Relaxed structures: I41/amd Sn(100) on P63/mmc NiAs(10-10)

6 cells of Sn(100) on 6 of NiAs(10-10), with [001] along [1-21-3]; the film is strained by +0.2% and −3.5% in the plane and +1.3% along its normal. The learned potential PET-MAD placed the film on the substrate, for up to three pairs of terminations. DFT then relaxed up to 6 Å on each side of the interface, with the rest of the substrate held and the rest of the film rigid, and the same atoms of each slab alone.

The interface (As48Ni48Sn48), relaxed in r2SCAN+rVV10:
144
Lattice="3.5935 4.9992 0 -14.3738 9.9983 0 0 0 35.84" pbc="T T F"
As -0.001 1.246 6.732
As -7.188 6.245 6.732
As -3.594 6.245 6.732
As -0.001 6.245 6.732
As -10.781 11.244 6.732
As -7.188 11.244 6.732
Ni -1.796 2.457 7.785
Ni -5.393 5.035 7.787
Ni -1.8 5.035 7.787
Ni 1.794 5.035 7.787
Ni -8.983 7.456 7.785
Ni -5.389 7.456 7.785
Ni -1.796 7.456 7.785
Ni -12.58 10.034 7.787
Ni -8.986 10.034 7.787
Ni -5.393 10.034 7.787
Ni -12.576 12.455 7.785
Ni -8.983 12.455 7.785
As -3.595 3.747 8.582
As -0.002 3.747 8.582
As -10.782 8.747 8.582
As -7.189 8.747 8.582
As -3.595 8.747 8.582
As -10.782 13.746 8.582
As -1.797 1.249 9.776
As -8.984 6.249 9.776
As -5.39 6.249 9.776
As -1.797 6.249 9.776
As -12.577 11.248 9.776
As -8.984 11.248 9.776
Ni -3.592 2.506 10.743
Ni 0.001 2.506 10.743
Ni -3.595 4.992 10.743
Ni -0.001 4.992 10.743
Ni -10.779 7.505 10.743
Ni -7.186 7.505 10.743
Ni -3.592 7.505 10.743
Ni -10.781 9.992 10.743
Ni -7.188 9.992 10.743
Ni -3.595 9.992 10.743
Ni -10.779 12.504 10.743
Ni -10.781 14.991 10.743
As -5.39 3.749 11.77
As -1.797 3.749 11.77
As 1.797 3.749 11.77
As -12.577 8.749 11.77
As -8.984 8.748 11.77
As -5.39 8.748 11.77
As 0 1.25 12.808
As -7.187 6.249 12.808
As -3.594 6.249 12.808
As 0 6.249 12.808
As -10.78 11.248 12.808
As -7.187 11.248 12.808
Ni -1.795 2.502 13.831
Ni -5.385 4.995 13.827
Ni -1.799 5.001 13.835
Ni 1.796 4.995 13.825
Ni -8.987 7.499 13.839
Ni -5.389 7.503 13.822
Ni -1.796 7.498 13.844
Ni -12.578 9.999 13.844
Ni -8.988 9.996 13.833
Ni -5.39 9.999 13.848
Ni -8.989 12.5 13.83
Ni 1.798 2.5 13.859
As -3.587 3.752 14.864
As -0.006 3.765 14.862
As -10.788 8.743 14.869
As -7.19 8.74 14.863
As -3.593 8.747 14.856
As -10.778 13.758 14.885
As -5.382 6.244 15.89
As -1.798 6.245 15.939
As 1.786 6.233 15.9
As -8.986 6.255 15.943
As -8.991 11.245 15.908
As -12.582 11.244 15.959
Ni -3.59 2.497 16.897
Ni -0.023 2.496 16.877
Ni -7.181 5.007 16.893
Ni -3.591 5.006 16.914
Ni -0.015 4.995 16.937
Ni -7.163 7.49 16.913
Ni -3.594 7.503 16.901
Ni -10.799 9.982 16.917
Ni -7.214 9.997 16.91
Ni -10.75 12.489 16.94
Ni -7.192 12.498 16.916
Ni 3.575 4.997 16.958
As -1.8 3.744 17.932
As 1.783 3.721 17.903
As -5.384 3.753 17.873
As -8.977 8.71 17.919
As -5.392 8.772 17.877
As -12.589 8.767 17.998
Sn -0.431 1.253 19.273
Sn -6.855 6.284 19.318
Sn -3.887 6.253 19.297
Sn 0.182 6.25 19.314
Sn -10.467 11.095 19.276
Sn -7.429 11.322 19.28
Sn 1.812 2.804 20.471
Sn -1.882 8.137 20.537
Sn -5.367 9.499 20.495
Sn -1.916 4.383 20.66
Sn -8.698 8.289 20.684
Sn -9.584 14.099 20.787
Sn -2.214 2.829 23.25
Sn -0.113 0.745 23.347
Sn -4.919 4.185 23.299
Sn -0.397 5.44 23.288
Sn -3.128 6.589 23.323
Sn -9.896 7.28 23.29
Sn -5.297 8.618 23.336
Sn -11.609 9.749 23.278
Sn -8.048 9.869 23.264
Sn -9.9 12.205 23.265
Sn 1.661 3.301 23.368
Sn -7.101 6.199 23.362
Sn 1.106 2.533 26.27
Sn -1.71 3.601 26.273
Sn 2.903 5.032 26.27
Sn -3.685 5.865 26.27
Sn 0.087 6.101 26.273
Sn -6.501 6.934 26.273
Sn -1.888 8.365 26.27
Sn -8.476 9.198 26.27
Sn -4.704 9.434 26.273
Sn -11.292 10.267 26.273
Sn -6.68 11.698 26.27
Sn -9.496 12.767 26.273
Sn -0.242 0.658 29.182
Sn -2.182 2.981 29.186
Sn 1.555 3.158 29.182
Sn -5.033 3.991 29.182
Sn -0.385 5.481 29.186
Sn -6.973 6.314 29.186
Sn -3.236 6.49 29.182
Sn -9.824 7.324 29.182
Sn -5.177 8.814 29.186
Sn -11.765 9.647 29.186
Sn -8.027 9.823 29.182
Sn -9.968 12.147 29.186

The strained slab of I41/amd Sn(100) alone (Sn48), relaxed in r2SCAN+rVV10:
48
Lattice="3.5935 4.9992 0 -14.3738 9.9983 0 0 0 22.4" pbc="T T F"
Sn 0.962 2.372 6.872
Sn -1.619 3.764 6.874
Sn 2.758 4.871 6.878
Sn -3.831 5.689 6.882
Sn 0.178 6.263 6.869
Sn -6.392 7.115 6.881
Sn -2.035 8.189 6.882
Sn -8.632 9.012 6.883
Sn -4.595 9.615 6.886
Sn -11.165 10.485 6.904
Sn -6.836 11.511 6.884
Sn -9.368 12.985 6.902
Sn -0.203 0.744 9.696
Sn -2.233 2.922 9.699
Sn 1.593 3.243 9.692
Sn -4.986 4.075 9.695
Sn -0.436 5.422 9.695
Sn -7.032 6.235 9.697
Sn -3.189 6.574 9.695
Sn -9.771 7.417 9.694
Sn -5.236 8.734 9.701
Sn -11.845 9.548 9.701
Sn -7.974 9.916 9.693
Sn -10.049 12.048 9.701
Sn 1.089 2.54 12.661
Sn -1.727 3.609 12.664
Sn 2.886 5.039 12.661
Sn -3.702 5.873 12.661
Sn 0.07 6.108 12.664
Sn -6.518 6.941 12.664
Sn -1.905 8.372 12.661
Sn -8.493 9.205 12.661
Sn -4.721 9.441 12.664
Sn -11.309 10.274 12.664
Sn -6.697 11.705 12.661
Sn -9.512 12.774 12.664
Sn -0.259 0.665 15.573
Sn -2.199 2.989 15.577
Sn 1.538 3.165 15.573
Sn -5.05 3.998 15.573
Sn -0.402 5.488 15.577
Sn -6.99 6.321 15.577
Sn -3.253 6.498 15.573
Sn -9.841 7.331 15.573
Sn -5.194 8.821 15.577
Sn -11.782 9.654 15.577
Sn -8.045 9.83 15.573
Sn -9.985 12.154 15.577
